Relaxed structures from a DFT study of Al(CH3)2Cl adsorbed on Al-terminated γ-TiAl(110) precovered with 8.8 Cl per nm²

They can include metastable forms and reference structures, such as a clean host or a free molecule. Learned potentials proposed many of the starting structures, and made any amorphous part.

A slab (Al49C2Cl13H6Ti36), relaxed in rev-vdW-DF2 with the first 48 atoms held:
106
Lattice="12.1905 0 0 -4.0635 11.2331 0 0 0 30" pbc="T T F"
Al 0 1.404 6
Al 4.064 1.404 6
Al 8.127 1.404 6
Al 0 4.212 6
Al 4.064 4.212 6
Al 8.127 4.212 6
Al 0 7.021 6
Al 4.064 7.021 6
Al 8.127 7.021 6
Al 0 9.829 6
Al 4.064 9.829 6
Al 8.127 9.829 6
Ti 2.032 0 7.404
Ti 6.095 0 7.404
Ti 10.159 0 7.404
Ti 2.032 2.808 7.404
Ti 6.095 2.808 7.404
Ti 10.159 2.808 7.404
Ti -2.032 5.617 7.404
Ti 2.032 5.617 7.404
Ti 6.095 5.617 7.404
Ti -2.032 8.425 7.404
Ti 2.032 8.425 7.404
Ti 6.095 8.425 7.404
Al 0 1.404 8.808
Al 4.064 1.404 8.808
Al 8.127 1.404 8.808
Al 0 4.212 8.808
Al 4.064 4.212 8.808
Al 8.127 4.212 8.808
Al 0 7.021 8.808
Al 4.064 7.021 8.808
Al 8.127 7.021 8.808
Al 0 9.829 8.808
Al 4.064 9.829 8.808
Al 8.127 9.829 8.808
Ti 2.032 0 10.212
Ti 6.095 0 10.212
Ti 10.159 0 10.212
Ti 2.032 2.808 10.212
Ti 6.095 2.808 10.212
Ti 10.159 2.808 10.212
Ti -2.032 5.617 10.212
Ti 2.032 5.617 10.212
Ti 6.095 5.617 10.212
Ti -2.032 8.425 10.212
Ti 2.032 8.425 10.212
Ti 6.095 8.425 10.212
Al -0.021 1.364 11.603
Al 8.149 1.4 11.567
Al 4.047 4.139 11.593
Al 8.146 4.244 11.57
Al -0.042 4.282 11.587
Al 4.05 6.988 11.607
Al 8.119 7.038 11.647
Al 4.063 9.796 11.604
Al 8.128 9.782 11.65
Al 4.048 1.423 11.742
Al 0.057 7.058 11.661
Al 0.02 9.872 11.722
Ti 6.29 2.807 13.02
Ti 10.198 2.779 12.992
Ti 6.015 5.528 12.996
Ti 2.108 5.567 13.048
Ti -1.995 5.709 12.971
Ti 6.032 11.195 12.96
Ti 6.235 0.065 13.051
Ti 1.638 2.893 13.095
Ti 5.965 8.298 13.112
Ti -1.921 8.421 13.087
Ti 2.104 8.43 13.074
Ti -2.137 11.209 13.053
Al 3.998 3.973 14.222
Al 8.495 4.219 14.21
Al 7.736 9.795 14.336
Al 8.021 6.969 14.371
Al 8.324 1.393 14.459
Al 4.045 6.905 14.483
Al 4.192 9.813 14.458
Al 11.319 1.228 14.884
Cl 2.094 1.471 14.909
Cl -1.212 6.862 15.024
Al -1.116 3.913 15.17
Cl 6.553 4.412 15.212
Cl 1.168 4.501 15.223
Al 1.141 7.201 15.182
Cl -2.304 9.739 15.184
Al 1.591 9.836 15.287
Al 5.581 1.457 15.428
Al 6.224 8.019 15.965
Cl 4.177 3.114 16.432
H 8.691 5.926 16.485
C 8.088 6.848 16.492
Cl 7.507 1.75 16.727
Cl 3.426 9.707 16.718
Cl 4.572 6.584 16.784
Cl 0.414 11.08 16.805
H 8.726 7.628 16.929
Cl 11.755 1.165 16.996
Cl 10.466 4.327 17.187
H 7.322 6.59 17.249
Cl 1.1 7.141 17.337
C 6.546 9.251 17.476
H 5.969 10.182 17.46
H 7.608 9.525 17.575
H 6.263 8.693 18.386

A slab (Al49C2Cl13H6Ti36), relaxed in rev-vdW-DF2 with the first 48 atoms held:
106
Lattice="12.1905 0 0 -4.0635 11.2331 0 0 0 30" pbc="T T F"
Al 0 1.404 6
Al 4.064 1.404 6
Al 8.127 1.404 6
Al 0 4.212 6
Al 4.064 4.212 6
Al 8.127 4.212 6
Al 0 7.021 6
Al 4.064 7.021 6
Al 8.127 7.021 6
Al 0 9.829 6
Al 4.064 9.829 6
Al 8.127 9.829 6
Ti 2.032 0 7.404
Ti 6.095 0 7.404
Ti 10.159 0 7.404
Ti 2.032 2.808 7.404
Ti 6.095 2.808 7.404
Ti 10.159 2.808 7.404
Ti -2.032 5.617 7.404
Ti 2.032 5.617 7.404
Ti 6.095 5.617 7.404
Ti -2.032 8.425 7.404
Ti 2.032 8.425 7.404
Ti 6.095 8.425 7.404
Al 0 1.404 8.808
Al 4.064 1.404 8.808
Al 8.127 1.404 8.808
Al 0 4.212 8.808
Al 4.064 4.212 8.808
Al 8.127 4.212 8.808
Al 0 7.021 8.808
Al 4.064 7.021 8.808
Al 8.127 7.021 8.808
Al 0 9.829 8.808
Al 4.064 9.829 8.808
Al 8.127 9.829 8.808
Ti 2.032 0 10.212
Ti 6.095 0 10.212
Ti 10.159 0 10.212
Ti 2.032 2.808 10.212
Ti 6.095 2.808 10.212
Ti 10.159 2.808 10.212
Ti -2.032 5.617 10.212
Ti 2.032 5.617 10.212
Ti 6.095 5.617 10.212
Ti -2.032 8.425 10.212
Ti 2.032 8.425 10.212
Ti 6.095 8.425 10.212
Al 8.126 1.423 11.553
Al 8.105 4.227 11.576
Al 4.088 7.008 11.59
Al 8.13 7.053 11.638
Al 4.076 9.794 11.561
Al 0 1.433 11.691
Al 4.037 1.375 11.703
Al 4.053 4.175 11.655
Al -0.026 4.253 11.695
Al 0.026 7.018 11.71
Al -0.009 9.813 11.72
Al 8.145 9.832 11.683
Ti 10.065 -0.001 12.887
Ti 6.097 2.772 12.949
Ti 2.175 11.199 12.931
Ti 1.981 2.861 13.041
Ti 10.083 2.885 13.001
Ti 6.118 5.592 12.993
Ti 10 5.617 13.017
Ti 2.155 5.654 13.007
Ti 6.092 8.414 12.999
Ti -2.011 8.391 13.058
Ti 2.157 8.415 13.105
Ti -2.066 11.231 13.095
Al 4.201 6.984 14.333
Al 8.111 1.392 14.364
Al 8.002 4.199 14.444
Al 4.264 9.836 14.403
Al 4.751 1.37 14.713
Al 7.433 9.839 14.728
Al 11.091 1.326 14.856
Al 4.94 4.201 14.906
Cl 1.414 4.446 15.002
Cl -1.406 6.819 15.014
Al 7.21 6.996 14.96
Cl 2.341 1.5 15.068
Al -1.145 4.007 15.142
Cl -2.376 9.743 15.097
Al 1.207 7.27 15.209
Al 1.699 9.975 15.294
Cl 7.885 2.662 16.348
Cl 11.439 0.062 16.709
Cl 3.669 9.817 16.716
Cl 4.729 0.141 16.782
Cl 4.362 4.216 16.968
Cl 7.791 6.903 17.01
Cl -1.141 4.162 17.261
Cl 1.206 7.023 17.32
H 9.315 1.334 18.781
H 7.588 1.514 19.186
Cl 6.063 9.159 19.406
C 8.525 1.012 19.474
Al 4.262 10.305 19.555
H 1.734 9.834 19.679
H 2.651 8.306 19.751
C 2.642 9.355 20.08
H 8.8 1.395 20.471
H 2.543 9.352 21.179

A slab (Al49C2Cl13H6Ti36), relaxed in rev-vdW-DF2 with the first 48 atoms held:
106
Lattice="12.1905 0 0 -4.0635 11.2331 0 0 0 30" pbc="T T F"
Al 0 1.404 6
Al 4.064 1.404 6
Al 8.127 1.404 6
Al 0 4.212 6
Al 4.064 4.212 6
Al 8.127 4.212 6
Al 0 7.021 6
Al 4.064 7.021 6
Al 8.127 7.021 6
Al 0 9.829 6
Al 4.064 9.829 6
Al 8.127 9.829 6
Ti 2.032 0 7.404
Ti 6.095 0 7.404
Ti 10.159 0 7.404
Ti 2.032 2.808 7.404
Ti 6.095 2.808 7.404
Ti 10.159 2.808 7.404
Ti -2.032 5.617 7.404
Ti 2.032 5.617 7.404
Ti 6.095 5.617 7.404
Ti -2.032 8.425 7.404
Ti 2.032 8.425 7.404
Ti 6.095 8.425 7.404
Al 0 1.404 8.808
Al 4.064 1.404 8.808
Al 8.127 1.404 8.808
Al 0 4.212 8.808
Al 4.064 4.212 8.808
Al 8.127 4.212 8.808
Al 0 7.021 8.808
Al 4.064 7.021 8.808
Al 8.127 7.021 8.808
Al 0 9.829 8.808
Al 4.064 9.829 8.808
Al 8.127 9.829 8.808
Ti 2.032 0 10.212
Ti 6.095 0 10.212
Ti 10.159 0 10.212
Ti 2.032 2.808 10.212
Ti 6.095 2.808 10.212
Ti 10.159 2.808 10.212
Ti -2.032 5.617 10.212
Ti 2.032 5.617 10.212
Ti 6.095 5.617 10.212
Ti -2.032 8.425 10.212
Ti 2.032 8.425 10.212
Ti 6.095 8.425 10.212
Al -0.002 1.379 11.625
Al 8.133 1.411 11.569
Al 4.05 4.152 11.624
Al 8.129 4.229 11.577
Al -0.038 4.264 11.617
Al 4.065 6.994 11.613
Al 8.116 7.05 11.642
Al 4.074 9.801 11.602
Al 4.051 1.412 11.707
Al 0.049 7.044 11.658
Al 0.013 9.848 11.683
Al 8.117 9.797 11.675
Ti 6.191 0.038 13.002
Ti 10.098 0.011 12.97
Ti 10.184 2.774 12.993
Ti 1.779 2.896 13.03
Ti 2.104 5.608 13.037
Ti 6.067 5.552 13.033
Ti -2.037 5.695 12.972
Ti -2.092 11.181 13.012
Ti 6.214 2.809 13.077
Ti 5.985 8.322 13.121
Ti -1.924 8.402 13.068
Ti 2.101 8.437 13.072
Al 8.45 4.213 14.209
Al 4.036 4.131 14.287
Al 8.169 1.365 14.413
Al 8.018 6.994 14.395
Al 4.173 9.819 14.432
Al 7.661 9.889 14.419
Al 4.054 6.944 14.492
Cl 2.236 1.438 14.875
Al 4.675 1.393 14.924
Cl -1.218 6.869 15.006
Cl 1.194 4.434 15.123
Cl -2.34 9.742 15.145
Al 10.809 1.227 15.247
Al -1.109 3.945 15.164
Al 1.142 7.251 15.186
Cl 6.575 4.3 15.334
Al 1.566 9.918 15.275
Al 6.242 8.035 15.986
Cl 4.057 3.226 16.465
H 8.706 5.944 16.492
C 8.1 6.865 16.516
Cl 8.707 1.612 16.614
Cl 3.37 9.813 16.704
Cl 4.569 6.659 16.808
Cl 0.33 11.112 16.781
Cl -0.117 1.144 17.006
H 8.736 7.64 16.964
Cl -1.515 4.435 17.214
H 7.335 6.593 17.27
Cl 1.123 7.097 17.326
C 6.555 9.296 17.477
H 5.94 10.204 17.473
H 7.605 9.61 17.569
H 6.302 8.732 18.393

A slab (Al49C2Cl13H6Ti36), relaxed in rev-vdW-DF2 with the first 48 atoms held:
106
Lattice="12.1905 0 0 -4.0635 11.2331 0 0 0 30" pbc="T T F"
Al 0 1.404 6
Al 4.064 1.404 6
Al 8.127 1.404 6
Al 0 4.212 6
Al 4.064 4.212 6
Al 8.127 4.212 6
Al 0 7.021 6
Al 4.064 7.021 6
Al 8.127 7.021 6
Al 0 9.829 6
Al 4.064 9.829 6
Al 8.127 9.829 6
Ti 2.032 0 7.404
Ti 6.095 0 7.404
Ti 10.159 0 7.404
Ti 2.032 2.808 7.404
Ti 6.095 2.808 7.404
Ti 10.159 2.808 7.404
Ti -2.032 5.617 7.404
Ti 2.032 5.617 7.404
Ti 6.095 5.617 7.404
Ti -2.032 8.425 7.404
Ti 2.032 8.425 7.404
Ti 6.095 8.425 7.404
Al 0 1.404 8.808
Al 4.064 1.404 8.808
Al 8.127 1.404 8.808
Al 0 4.212 8.808
Al 4.064 4.212 8.808
Al 8.127 4.212 8.808
Al 0 7.021 8.808
Al 4.064 7.021 8.808
Al 8.127 7.021 8.808
Al 0 9.829 8.808
Al 4.064 9.829 8.808
Al 8.127 9.829 8.808
Ti 2.032 0 10.212
Ti 6.095 0 10.212
Ti 10.159 0 10.212
Ti 2.032 2.808 10.212
Ti 6.095 2.808 10.212
Ti 10.159 2.808 10.212
Ti -2.032 5.617 10.212
Ti 2.032 5.617 10.212
Ti 6.095 5.617 10.212
Ti -2.032 8.425 10.212
Ti 2.032 8.425 10.212
Ti 6.095 8.425 10.212
Al 4.058 6.982 11.546
Al 8.118 1.395 11.602
Al 8.129 4.217 11.578
Al 8.137 7.061 11.594
Al 4.028 9.846 11.568
Al -0.015 1.428 11.698
Al 4.102 1.402 11.738
Al -0.038 4.238 11.691
Al 4.066 4.151 11.654
Al 0.03 7.009 11.697
Al 0.032 9.843 11.747
Al 8.142 9.854 11.662
Ti 6.013 8.405 12.798
Ti 6.078 5.571 12.914
Ti 2.029 0.073 13.043
Ti 1.979 2.849 13.043
Ti 2.143 5.607 12.967
Ti 10.005 5.663 13.028
Ti -2 8.406 13.041
Ti 2.125 8.363 13.016
Ti 6.02 11.205 12.97
Ti 6.218 2.814 13.054
Ti 10.073 2.848 13.057
Ti 6.27 0.016 13.244
Al 4.253 6.902 14.397
Al 7.748 7 14.352
Al 4.162 9.751 14.411
Al 8.239 1.438 14.506
Al 8.129 4.267 14.463
Al 7.372 9.781 14.707
Al 11.185 1.287 14.926
Al 4.879 1.555 14.915
Cl -2.452 9.858 14.941
Cl 1.375 4.423 14.981
Cl -1.31 6.882 15.018
Al 0.783 9.842 14.963
Cl 2.513 1.554 15.087
Al -1.126 4.016 15.124
Al 5.435 4.367 15.241
Al 1.245 7.165 15.178
Cl 4.374 8.335 16.291
Cl 7.679 8.098 16.401
Al 6.715 0.046 16.731
Cl 7.384 4.533 16.651
Cl 4.054 4.796 16.85
C -0.13 9.777 16.767
Cl -0.253 0.708 16.891
Cl 8.525 1.411 16.875
H -0.766 8.886 16.861
H -0.754 10.667 16.93
Cl 5.118 1.614 17.247
Cl -1.255 4.26 17.231
Cl 1.287 6.827 17.282
H 0.594 9.717 17.588
H 2.512 9.161 18.3
C 2.883 10.19 18.349
H 3.954 10.168 18.603
H 2.348 10.727 19.15

A slab (Al49C2Cl13H6Ti36), relaxed in rev-vdW-DF2 with the first 48 atoms held:
106
Lattice="12.1905 0 0 -4.0635 11.2331 0 0 0 30" pbc="T T F"
Al 0 1.404 6
Al 4.064 1.404 6
Al 8.127 1.404 6
Al 0 4.212 6
Al 4.064 4.212 6
Al 8.127 4.212 6
Al 0 7.021 6
Al 4.064 7.021 6
Al 8.127 7.021 6
Al 0 9.829 6
Al 4.064 9.829 6
Al 8.127 9.829 6
Ti 2.032 0 7.404
Ti 6.095 0 7.404
Ti 10.159 0 7.404
Ti 2.032 2.808 7.404
Ti 6.095 2.808 7.404
Ti 10.159 2.808 7.404
Ti -2.032 5.617 7.404
Ti 2.032 5.617 7.404
Ti 6.095 5.617 7.404
Ti -2.032 8.425 7.404
Ti 2.032 8.425 7.404
Ti 6.095 8.425 7.404
Al 0 1.404 8.808
Al 4.064 1.404 8.808
Al 8.127 1.404 8.808
Al 0 4.212 8.808
Al 4.064 4.212 8.808
Al 8.127 4.212 8.808
Al 0 7.021 8.808
Al 4.064 7.021 8.808
Al 8.127 7.021 8.808
Al 0 9.829 8.808
Al 4.064 9.829 8.808
Al 8.127 9.829 8.808
Ti 2.032 0 10.212
Ti 6.095 0 10.212
Ti 10.159 0 10.212
Ti 2.032 2.808 10.212
Ti 6.095 2.808 10.212
Ti 10.159 2.808 10.212
Ti -2.032 5.617 10.212
Ti 2.032 5.617 10.212
Ti 6.095 5.617 10.212
Ti -2.032 8.425 10.212
Ti 2.032 8.425 10.212
Ti 6.095 8.425 10.212
Al 8.126 1.431 11.554
Al 4.06 4.176 11.644
Al 8.102 4.232 11.577
Al 4.089 6.995 11.58
Al 8.131 7.056 11.639
Al 4.064 9.8 11.553
Al -0.002 1.428 11.71
Al 4.042 1.393 11.692
Al -0.024 4.24 11.711
Al 0.026 6.996 11.71
Al 0 9.808 11.715
Al 8.149 9.845 11.689
Ti 6.218 0.006 12.9
Ti 6.09 8.419 12.945
Ti 5.972 11.227 12.897
Ti 6.103 2.808 12.954
Ti 10.059 2.872 13.017
Ti 2.195 5.621 13.03
Ti 6.102 5.614 13.013
Ti 9.994 5.606 13.019
Ti 2.133 8.357 13.018
Ti 2.029 0.008 13.11
Ti 1.997 2.848 13.059
Ti -2.01 8.395 13.056
Al 8.077 1.388 14.402
Al 4.118 9.839 14.398
Al 7.998 4.201 14.461
Al 4.205 7.022 14.461
Al 4.774 1.391 14.715
Al 7.417 9.835 14.702
Al 11.035 1.302 14.896
Al 4.953 4.222 14.931
Al 7.266 7.007 14.92
Al 1.149 9.924 14.888
Cl 1.383 4.428 15.045
Cl -1.429 6.837 14.98
Cl 2.384 1.5 15.094
Al -1.113 3.988 15.129
Cl -2.392 9.755 15.1
Al 1.195 7.249 15.171
Cl 7.892 2.62 16.396
Cl 4.317 8.589 16.385
Cl 0.757 11.194 16.729
Cl 7.295 11.205 16.723
Cl 4.432 4.31 17
Cl 7.828 7.064 16.983
Cl -1.321 4.419 17.244
Cl 1.141 7.049 17.277
H 1.231 1.553 17.938
H 1.911 3.206 17.86
C 1.425 2.469 18.518
H 10.099 1.5 18.999
H 2.166 2.209 19.293
Al -0.181 3.203 19.368
C 10.4 2.183 19.809
H 9.55 2.849 20.022
Cl 0.12 5.033 20.431
H 10.564 1.567 20.709

A slab (Al49C2Cl13H6Ti36), relaxed in rev-vdW-DF2 with the first 48 atoms held:
106
Lattice="12.1905 0 0 -4.0635 11.2331 0 0 0 30" pbc="T T F"
Al 0 1.404 6
Al 4.064 1.404 6
Al 8.127 1.404 6
Al 0 4.212 6
Al 4.064 4.212 6
Al 8.127 4.212 6
Al 0 7.021 6
Al 4.064 7.021 6
Al 8.127 7.021 6
Al 0 9.829 6
Al 4.064 9.829 6
Al 8.127 9.829 6
Ti 2.032 0 7.404
Ti 6.095 0 7.404
Ti 10.159 0 7.404
Ti 2.032 2.808 7.404
Ti 6.095 2.808 7.404
Ti 10.159 2.808 7.404
Ti -2.032 5.617 7.404
Ti 2.032 5.617 7.404
Ti 6.095 5.617 7.404
Ti -2.032 8.425 7.404
Ti 2.032 8.425 7.404
Ti 6.095 8.425 7.404
Al 0 1.404 8.808
Al 4.064 1.404 8.808
Al 8.127 1.404 8.808
Al 0 4.212 8.808
Al 4.064 4.212 8.808
Al 8.127 4.212 8.808
Al 0 7.021 8.808
Al 4.064 7.021 8.808
Al 8.127 7.021 8.808
Al 0 9.829 8.808
Al 4.064 9.829 8.808
Al 8.127 9.829 8.808
Ti 2.032 0 10.212
Ti 6.095 0 10.212
Ti 10.159 0 10.212
Ti 2.032 2.808 10.212
Ti 6.095 2.808 10.212
Ti 10.159 2.808 10.212
Ti -2.032 5.617 10.212
Ti 2.032 5.617 10.212
Ti 6.095 5.617 10.212
Ti -2.032 8.425 10.212
Ti 2.032 8.425 10.212
Ti 6.095 8.425 10.212
Al 8.126 1.431 11.553
Al 4.06 4.176 11.644
Al 8.102 4.231 11.576
Al 4.088 6.995 11.58
Al 8.131 7.056 11.638
Al 4.064 9.8 11.553
Al -0.002 1.428 11.71
Al 4.042 1.393 11.692
Al -0.025 4.24 11.711
Al 0.026 6.996 11.709
Al 0 9.808 11.715
Al 8.149 9.845 11.689
Ti 6.218 0.005 12.9
Ti 6.091 8.419 12.945
Ti 5.972 11.226 12.897
Ti 6.104 2.808 12.953
Ti 10.058 2.872 13.016
Ti 2.195 5.621 13.031
Ti 6.103 5.614 13.013
Ti 9.992 5.606 13.018
Ti 2.134 8.356 13.019
Ti 2.03 0.009 13.11
Ti 1.997 2.848 13.059
Ti -2.011 8.395 13.055
Al 8.077 1.387 14.401
Al 4.118 9.838 14.398
Al 7.998 4.2 14.461
Al 4.206 7.022 14.461
Al 4.775 1.391 14.715
Al 7.418 9.835 14.701
Al 11.033 1.302 14.897
Al 4.952 4.221 14.929
Al 7.266 7.007 14.92
Al 1.151 9.924 14.889
Cl 1.38 4.428 15.047
Cl -1.431 6.839 14.977
Cl 2.386 1.501 15.094
Al -1.116 3.989 15.129
Cl -2.391 9.757 15.099
Al 1.2 7.248 15.174
Cl 7.889 2.62 16.395
Cl 4.317 8.588 16.386
Cl 0.759 11.194 16.729
Cl 7.295 11.201 16.722
Cl 4.43 4.303 16.999
Cl 7.827 7.067 16.984
Cl -1.337 4.434 17.24
Cl 1.139 7.048 17.28
H 1.198 1.633 17.87
H 1.912 3.271 17.954
C 1.384 2.495 18.529
H 10.046 1.494 18.945
H 2.083 2.156 19.312
Al -0.244 3.201 19.363
C 10.339 2.163 19.77
H 9.485 2.82 19.991
Cl 0.025 5.019 20.456
H 10.5 1.53 20.658

A slab (Al48Cl12Ti36), relaxed in rev-vdW-DF2 with the first 48 atoms held:
96
Lattice="12.1905 0 0 -4.0635 11.2331 0 0 0 30" pbc="T T F"
Al 0 1.404 6
Al 4.064 1.404 6
Al 8.127 1.404 6
Al 0 4.212 6
Al 4.064 4.212 6
Al 8.127 4.212 6
Al 0 7.021 6
Al 4.064 7.021 6
Al 8.127 7.021 6
Al 0 9.829 6
Al 4.064 9.829 6
Al 8.127 9.829 6
Ti 2.032 0 7.404
Ti 6.095 0 7.404
Ti 10.159 0 7.404
Ti 2.032 2.808 7.404
Ti 6.095 2.808 7.404
Ti 10.159 2.808 7.404
Ti -2.032 5.617 7.404
Ti 2.032 5.617 7.404
Ti 6.095 5.617 7.404
Ti -2.032 8.425 7.404
Ti 2.032 8.425 7.404
Ti 6.095 8.425 7.404
Al 0 1.404 8.808
Al 4.064 1.404 8.808
Al 8.127 1.404 8.808
Al 0 4.212 8.808
Al 4.064 4.212 8.808
Al 8.127 4.212 8.808
Al 0 7.021 8.808
Al 4.064 7.021 8.808
Al 8.127 7.021 8.808
Al 0 9.829 8.808
Al 4.064 9.829 8.808
Al 8.127 9.829 8.808
Ti 2.032 0 10.212
Ti 6.095 0 10.212
Ti 10.159 0 10.212
Ti 2.032 2.808 10.212
Ti 6.095 2.808 10.212
Ti 10.159 2.808 10.212
Ti -2.032 5.617 10.212
Ti 2.032 5.617 10.212
Ti 6.095 5.617 10.212
Ti -2.032 8.425 10.212
Ti 2.032 8.425 10.212
Ti 6.095 8.425 10.212
Al 8.126 1.423 11.553
Al 8.105 4.226 11.577
Al 4.088 7.004 11.59
Al 8.131 7.05 11.635
Al 4.078 9.794 11.561
Al -0.001 1.435 11.69
Al 4.037 1.375 11.704
Al 4.054 4.176 11.658
Al -0.028 4.255 11.696
Al 0.023 7.02 11.712
Al -0.011 9.814 11.722
Al 8.145 9.833 11.68
Ti 10.067 0.001 12.888
Ti 2.179 11.194 12.927
Ti 6.101 2.767 12.953
Ti 1.979 2.865 13.039
Ti 10.08 2.884 13.006
Ti 6.124 5.589 12.999
Ti 9.996 5.616 13.023
Ti 2.15 5.656 13.006
Ti 6.095 8.41 12.99
Ti 1.994 0.002 13.093
Ti -2.017 8.393 13.058
Ti 2.159 8.416 13.105
Al 4.205 6.982 14.328
Al 8.107 1.389 14.37
Al 4.282 9.83 14.415
Al 8.001 4.19 14.453
Al 4.748 1.368 14.709
Al 7.449 9.84 14.703
Al 11.076 1.317 14.869
Al 4.938 4.195 14.903
Cl 1.408 4.451 15.004
Cl -1.416 6.827 15.016
Al 7.212 7 14.957
Cl 2.337 1.506 15.064
Al -1.148 4.003 15.147
Cl -2.373 9.751 15.096
Al 1.213 7.272 15.208
Al 1.746 9.969 15.315
Cl 7.896 2.623 16.373
Cl 11.428 0.043 16.721
Cl 3.689 9.847 16.698
Cl 4.722 0.137 16.762
Cl 4.353 4.215 16.965
Cl 7.72 7.05 17.037
Cl -1.149 4.194 17.264
Cl 1.217 7.038 17.322
